Relaxed structures: F-43m CdSe(110) on Ia-3 Dy2O3(110)

6 cells of CdSe(110) on 2 of Dy2O3(110), with [1-1-1] along [001]; the film is strained by −0.1% and −0.1% in the plane and +0.1% along its normal. The learned potential PET-MAD placed the film on the substrate, for up to three pairs of terminations. DFT then relaxed up to 6 Å on each side of the interface, with the rest of the substrate held and the rest of the film rigid, and the same atoms of each slab alone.

The strained slab of F-43m CdSe(110) alone (66 Cd and 66 Se atoms), relaxed in r2SCAN+rVV10:
132
Lattice="6.1025 8.6302 0 -12.205 8.6302 0 0 0 35.84" pbc="T T F"
Se -0.904 3.411 6.929
Se 3.165 4.85 6.928
Se -7.006 7.725 6.928
Se -2.939 9.164 6.928
Se 1.129 10.602 6.929
Se -4.973 14.917 6.929
Cd 1.534 2.986 7.663
Cd -4.569 7.3 7.661
Cd -0.501 8.738 7.662
Cd 3.568 10.178 7.663
Cd -6.603 13.054 7.661
Cd -2.535 14.492 7.662
Cd -1.36 4.708 9.156
Cd 2.708 6.146 9.157
Cd -7.463 9.023 9.156
Cd -3.395 10.461 9.156
Cd 0.673 11.9 9.156
Cd -5.429 16.214 9.157
Se -3.906 5.431 9.328
Se 0.163 6.87 9.328
Se 4.231 8.308 9.329
Se -10.009 9.745 9.329
Se -5.94 11.184 9.328
Se -1.872 12.623 9.329
Se -0.863 3.302 11.393
Se 3.206 4.74 11.394
Se -6.965 7.617 11.393
Se -2.897 9.056 11.394
Se 1.171 10.493 11.394
Se -4.931 14.809 11.394
Cd 1.684 2.576 11.485
Cd -4.419 6.891 11.485
Cd -0.35 8.329 11.485
Cd 3.718 9.768 11.485
Cd -6.453 12.644 11.485
Cd -2.385 14.083 11.485
Cd -1.356 4.694 13.592
Se -3.899 5.413 13.592
Cd 2.712 6.132 13.592
Se 0.169 6.851 13.592
Se 4.237 8.29 13.592
Cd -7.459 9.009 13.592
Se -10.002 9.728 13.592
Cd -3.391 10.447 13.592
Se -5.933 11.167 13.592
Cd 0.678 11.886 13.592
Se -1.865 12.605 13.592
Cd -5.425 16.201 13.592
Cd 1.695 2.536 15.756
Se -0.848 3.256 15.756
Se 3.22 4.694 15.756
Cd -4.408 6.851 15.756
Se -6.95 7.571 15.756
Cd -0.339 8.29 15.756
Se -2.882 9.009 15.756
Cd 3.729 9.728 15.756
Se 1.186 10.447 15.756
Cd -6.442 12.605 15.756
Cd -2.374 14.043 15.756
Se -4.916 14.763 15.756
Cd -1.356 4.694 17.92
Se -3.899 5.413 17.92
Cd 2.712 6.132 17.92
Se 0.169 6.851 17.92
Se 4.237 8.29 17.92
Cd -7.459 9.009 17.92
Se -10.002 9.728 17.92
Cd -3.391 10.447 17.92
Se -5.933 11.167 17.92
Cd 0.678 11.886 17.92
Se -1.865 12.605 17.92
Cd -5.425 16.201 17.92
Cd 1.695 2.536 20.084
Se -0.848 3.256 20.084
Se 3.22 4.694 20.084
Cd -4.408 6.851 20.084
Se -6.95 7.571 20.084
Cd -0.339 8.29 20.084
Se -2.882 9.009 20.084
Cd 3.729 9.728 20.084
Se 1.186 10.447 20.084
Cd -6.442 12.605 20.084
Cd -2.374 14.043 20.084
Se -4.916 14.763 20.084
Cd -1.356 4.694 22.247
Se -3.899 5.413 22.247
Cd 2.712 6.132 22.247
Se 0.169 6.851 22.247
Se 4.237 8.29 22.247
Cd -7.459 9.009 22.247
Se -10.002 9.728 22.247
Cd -3.391 10.447 22.247
Se -5.933 11.167 22.247
Cd 0.678 11.886 22.247
Se -1.865 12.605 22.247
Cd -5.425 16.201 22.247
Cd 1.692 2.576 24.357
Se -0.853 3.302 24.441
Se 3.215 4.74 24.441
Cd -4.411 6.891 24.357
Se -6.956 7.617 24.441
Cd -0.343 8.329 24.357
Se -2.887 9.055 24.441
Cd 3.726 9.768 24.357
Se 1.181 10.494 24.441
Cd -6.445 12.644 24.357
Cd -2.377 14.083 24.357
Se -4.921 14.809 24.441
Se -3.884 5.429 26.511
Se 0.184 6.868 26.511
Se 4.253 8.306 26.511
Se -9.986 9.745 26.511
Se -5.918 11.183 26.511
Se -1.85 12.621 26.511
Cd -1.34 4.708 26.685
Cd 2.728 6.146 26.685
Cd -7.443 9.023 26.685
Cd -3.375 10.461 26.685
Cd 0.694 11.899 26.685
Cd -5.409 16.215 26.685
Cd 1.557 2.99 28.177
Cd -4.545 7.305 28.177
Cd -0.477 8.744 28.177
Cd 3.591 10.182 28.177
Cd -6.58 13.059 28.177
Cd -2.511 14.497 28.177
Se -0.884 3.419 28.912
Se 3.184 4.857 28.912
Se -6.986 7.734 28.912
Se -2.918 9.172 28.912
Se 1.15 10.611 28.912
Se -4.952 14.926 28.912

The interface (66 Cd, 80 Dy, 120 O and 66 Se atoms), relaxed in r2SCAN+rVV10:
332
Lattice="6.1025 8.6302 0 -12.205 8.6302 0 0 0 56" pbc="T T F"
O -3.74 7.994 7.449
O 5.414 7.994 7.449
O -7.06 9.449 7.438
O 2.094 9.449 7.438
O -5.233 5.131 7.521
Dy 1.732 5.115 7.481
Dy -1.32 13.746 7.481
O -8.284 13.761 7.521
O -0.434 5.513 7.646
O -3.485 14.143 7.646
Dy -1.75 7.255 7.7
Dy -7.833 11.553 7.683
Dy 1.32 11.553 7.683
Dy -4.801 15.885 7.7
O 2.042 3.065 7.77
O -2.672 3.267 7.834
O -1.009 11.695 7.77
O -5.723 11.897 7.834
Dy -4.907 9.812 7.86
Dy 4.247 9.812 7.86
Dy -4.766 6.594 9.064
Dy 4.388 6.594 9.064
O -9.911 8.537 9.068
O -0.758 8.537 9.068
O -7.12 6.392 9.194
O 2.034 6.392 9.194
Dy -1.495 4.277 9.319
Dy -4.546 12.907 9.319
O -0.49 2.267 9.353
Dy -7.655 8.612 9.384
Dy 1.499 8.612 9.384
O -3.541 10.897 9.353
O -2.559 6.322 9.472
O -5.611 14.952 9.472
O -5.421 8.723 9.719
O 3.733 8.723 9.719
Dy -10.522 10.642 9.671
Dy -1.368 10.642 9.671
O -8.19 10.804 9.71
O 0.964 10.804 9.71
O -2.567 3.245 11.133
O -5.09 5.603 11.11
Dy -1.329 7.393 11.085
O -5.618 11.875 11.133
O -8.141 14.234 11.11
Dy -4.38 16.023 11.085
O -0.474 5.253 11.216
O -3.526 13.883 11.216
Dy -1.348 1.363 11.296
Dy -7.429 5.671 11.312
Dy 1.725 5.671 11.312
Dy -4.399 9.993 11.296
O 2.048 3.466 11.382
O -1.004 12.096 11.382
Dy -4.761 3.39 11.534
O -8.321 7.826 11.455
O 0.833 7.826 11.455
O -11.358 9.418 11.472
O -2.204 9.418 11.472
Dy -7.813 12.021 11.534
O -5.25 8.624 12.847
O 3.904 8.624 12.847
Dy -1.722 4.454 12.926
O -2.324 6.708 12.936
Dy -4.774 13.084 12.926
O -5.375 15.338 12.936
O -8.427 10.47 13.078
O 0.727 10.47 13.078
Dy 1.526 2.158 13.167
Dy -4.577 6.473 13.167
Dy 4.577 6.473 13.167
Dy -1.526 10.788 13.167
O -0.727 2.476 13.255
O -3.779 11.106 13.255
O -6.83 6.237 13.398
O 2.324 6.237 13.398
Dy -7.431 8.491 13.408
Dy 1.722 8.491 13.408
O -3.904 4.321 13.487
O -6.955 12.951 13.487
Dy -1.329 0.94 14.795
Dy -4.38 9.57 14.795
O 2.199 3.51 14.87
O -0.852 5.114 14.881
O -0.852 12.14 14.87
O -3.904 13.744 14.881
Dy -1.722 7.273 15.035
O -11.208 9.486 14.959
O -2.054 9.486 14.959
Dy -7.825 11.588 15.035
Dy 1.329 11.588 15.035
Dy -4.774 15.904 15.035
O -8.679 7.698 15.112
O 0.475 7.698 15.112
O -4.048 7.374 15.19
O 5.106 7.374 15.19
O -6.577 9.716 15.2
O 2.576 9.716 15.2
Dy -7.825 5.533 15.276
Dy 1.329 5.533 15.276
O -3.779 4.233 16.584
O -6.83 12.863 16.584
O -0.997 2.112 16.673
Dy 1.329 2.297 16.663
O -4.048 10.743 16.673
Dy -1.722 10.927 16.663
O -6.577 6.612 16.815
O 2.576 6.612 16.815
Dy -1.526 4.315 16.904
Dy -7.628 8.63 16.904
Dy 1.526 8.63 16.904
Dy -4.577 12.945 16.904
O -8.679 10.648 16.992
O 0.475 10.648 16.992
Dy -4.38 6.334 17.145
O -2.054 6.518 17.135
Dy -7.431 14.964 17.145
O -5.106 15.148 17.135
O 0.727 4.397 17.224
O -2.324 13.028 17.224
Dy -4.38 3.097 18.532
Dy -7.432 11.727 18.532
O -8.679 7.545 18.607
O 0.475 7.545 18.607
O -11.208 9.887 18.618
O -2.054 9.887 18.618
O -6.577 9.563 18.696
O 2.576 9.563 18.696
Dy -1.329 1.357 18.772
Dy -7.431 5.672 18.772
Dy 1.722 5.672 18.772
O -4.048 7.774 18.849
O 5.106 7.774 18.849
Dy -4.38 9.987 18.772
O -2.199 3.516 18.927
O -5.25 5.12 18.938
O -5.25 12.146 18.927
O -8.301 13.75 18.938
Dy -10.876 7.691 19.013
Dy -1.722 7.691 19.013
O -2.201 12.936 20.316
O 0.866 4.329 20.357
Dy -7.812 8.785 20.416
Dy 1.3 8.771 20.381
O -8.409 11.033 20.42
O 0.711 11.037 20.409
O -2.319 6.143 20.562
Dy -4.573 6.465 20.61
Dy -10.671 10.785 20.635
O -5.372 14.79 20.565
Dy -7.621 15.109 20.649
O -6.821 6.805 20.693
Dy -1.522 10.764 20.652
O -0.726 1.911 20.843
O 2.318 6.795 20.766
Dy -4.354 12.821 20.847
Dy -1.313 4.16 20.861
O -0.878 8.611 20.905
O -3.775 10.568 20.884
O -10 8.637 20.951
Dy -7.396 5.304 22.27
Dy 1.746 5.26 22.326
O -3.949 7.831 22.334
O 2.159 9.461 22.303
O -5.119 5.17 22.372
O 5.272 7.786 22.399
O -6.881 9.496 22.363
Dy 1.339 11.613 22.51
O -8.163 13.857 22.477
O 2.103 3.079 22.626
O -2.573 3.383 22.575
Dy -1.769 7.253 22.565
Dy -7.807 11.627 22.563
Dy -4.735 15.934 22.576
O -0.455 5.407 22.71
O -1.004 11.693 22.715
O -5.548 12.05 22.659
O -3.514 14.027 22.672
Dy -1.699 1.206 22.796
Dy -4.727 9.879 22.813
O -0.744 8.775 23.715
O -7.054 6.63 23.926
O -0.35 2.395 23.988
Dy -4.808 6.69 24.025
O -9.841 8.649 23.969
Dy 4.426 6.686 24.146
Dy -1.484 4.305 24.233
Dy 1.506 8.625 24.199
O -2.744 6.067 24.314
Dy -7.605 8.7 24.347
Dy -4.516 12.993 24.256
O 2.058 6.361 24.361
O 3.641 8.649 24.521
Dy -10.45 10.609 24.465
O -8.265 10.858 24.534
O -3.477 11.014 24.548
O -5.602 14.898 24.469
O -5.275 8.775 24.642
Dy -1.244 10.621 24.559
O 1.08 10.82 24.614
Cd -4.798 10.214 26.313
Cd 1.436 6.305 26.512
Se -6.259 12.648 26.633
Se -0.494 12.922 26.599
Se -0.203 0.196 26.65
Se -0.024 4.152 26.82
Cd 1.241 10.921 26.847
Cd -5.226 15.109 26.767
Se -0.043 8.549 26.87
Se -6.799 8.614 27.194
Cd -5.524 6.457 27.56
Cd 1.079 1.998 27.878
Se 2.979 6.326 28.727
Se -3.359 10.538 28.674
Cd 4.349 8.576 28.772
Cd -1.931 12.747 28.828
Se -3.478 14.921 28.85
Cd -1.7 4.306 28.878
Se -3.286 6.401 28.888
Cd -1.651 8.552 28.937
Se 2.872 10.786 28.879
Cd -7.55 12.871 28.863
Cd -8.135 8.411 29.381
Se -9.191 10.824 29.442
Cd 1.478 6.382 30.944
Se 5.815 8.518 31.034
Cd -4.705 10.605 30.971
Se -0.314 12.795 30.986
Se -0.232 4.33 31.079
Cd -4.772 6.24 31.101
Se -0.152 8.484 31.107
Cd 1.308 10.694 31.051
Se -6.243 12.768 31.144
Cd -4.832 14.986 31.109
Se -6.234 8.442 31.198
Cd 1.107 2.098 31.303
Cd -1.742 4.183 33.241
Se -3.267 6.34 33.241
Se 2.835 6.34 33.241
Cd -7.844 8.498 33.241
Cd -1.742 8.498 33.241
Cd 4.361 8.498 33.241
Se -9.37 10.655 33.241
Se -3.267 10.655 33.241
Se 2.835 10.655 33.241
Cd -7.844 12.813 33.241
Cd -1.741 12.813 33.241
Se -3.267 14.97 33.241
Cd 1.31 2.025 35.405
Se -0.216 4.183 35.405
Cd -4.793 6.34 35.405
Cd 1.31 6.34 35.405
Se -6.318 8.498 35.405
Se -0.216 8.498 35.405
Se 5.887 8.498 35.405
Cd -4.793 10.655 35.405
Cd 1.31 10.655 35.405
Se -6.318 12.813 35.405
Se -0.216 12.813 35.405
Cd -4.793 14.97 35.405
Cd -1.742 4.183 37.568
Se -3.267 6.34 37.568
Se 2.835 6.34 37.568
Cd -7.844 8.498 37.568
Cd -1.742 8.498 37.568
Cd 4.361 8.498 37.568
Se -9.37 10.655 37.568
Se -3.267 10.655 37.568
Se 2.835 10.655 37.568
Cd -7.844 12.813 37.568
Cd -1.741 12.813 37.568
Se -3.267 14.97 37.568
Cd 1.31 2.025 39.732
Se -0.216 4.183 39.732
Cd -4.793 6.34 39.732
Cd 1.31 6.34 39.732
Se -6.318 8.498 39.732
Se -0.216 8.498 39.732
Se 5.887 8.498 39.732
Cd -4.793 10.655 39.732
Cd 1.31 10.655 39.732
Se -6.318 12.813 39.732
Se -0.216 12.813 39.732
Cd -4.793 14.97 39.732
Cd -1.742 4.183 41.896
Se -3.267 6.34 41.896
Se 2.835 6.34 41.896
Cd -7.844 8.498 41.896
Cd -1.742 8.498 41.896
Cd 4.361 8.498 41.896
Se -9.37 10.655 41.896
Se -3.267 10.655 41.896
Se 2.835 10.655 41.896
Cd -7.844 12.813 41.896
Cd -1.741 12.813 41.896
Se -3.267 14.97 41.896
Cd 1.272 2.015 44.005
Cd -4.831 6.33 44.005
Cd 1.272 6.33 44.005
Cd -4.831 10.645 44.005
Cd 1.272 10.645 44.005
Cd -4.831 14.96 44.005
Se -0.261 4.172 44.089
Se -6.364 8.487 44.089
Se -0.261 8.487 44.089
Se 5.841 8.487 44.089
Se -6.364 12.802 44.089
Se -0.261 12.802 44.089
Se -3.277 6.32 46.159
Se 2.825 6.32 46.159
Se -9.38 10.635 46.159
Se -3.277 10.635 46.159
Se 2.825 10.635 46.159
Se -3.277 14.95 46.159
Cd -1.749 4.163 46.333
Cd -7.851 8.478 46.333
Cd -1.749 8.478 46.333
Cd 4.354 8.478 46.333
Cd -7.851 12.793 46.333
Cd -1.749 12.793 46.333
Cd 0.836 2.004 47.826
Cd -5.266 6.319 47.826
Cd 0.836 6.319 47.826
Cd -5.266 10.634 47.826
Cd 0.836 10.634 47.826
Cd -5.266 14.949 47.826
Se -0.382 4.162 48.561
Se -6.484 8.477 48.561
Se -0.382 8.477 48.561
Se 5.721 8.477 48.561
Se -6.484 12.792 48.561
Se -0.382 12.792 48.561
